Relaxed crystal structures

Ca3ZnO4 (P4/mmm), relaxed in r2SCANh:
{"group": "P4/mmm", "cell": {"a": 3.329, "c": 9.221}, "sites": [["Ca", "1a", 0, 0, 0], ["Ca", "2h", 0.5, 0.5, 0.2629], ["Zn", "1b", 0, 0, 0.5], ["O", "1c", 0.5, 0.5, 0], ["O", "1d", 0.5, 0.5, 0.5], ["O", "2g", 0, 0, 0.2669]]}

AgZn2InTe4 (I-42m), relaxed in r2SCANh:
{"group": "I-42m", "cell": {"a": 6.294, "c": 12.573}, "sites": [["Ag", "2a", 0, 0, 0], ["Zn", "4d", 0, 0.5, 0.25], ["In", "2b", 0, 0, 0.5], ["Te", "8i", 0.2486, 0.2486, 0.1332]]}
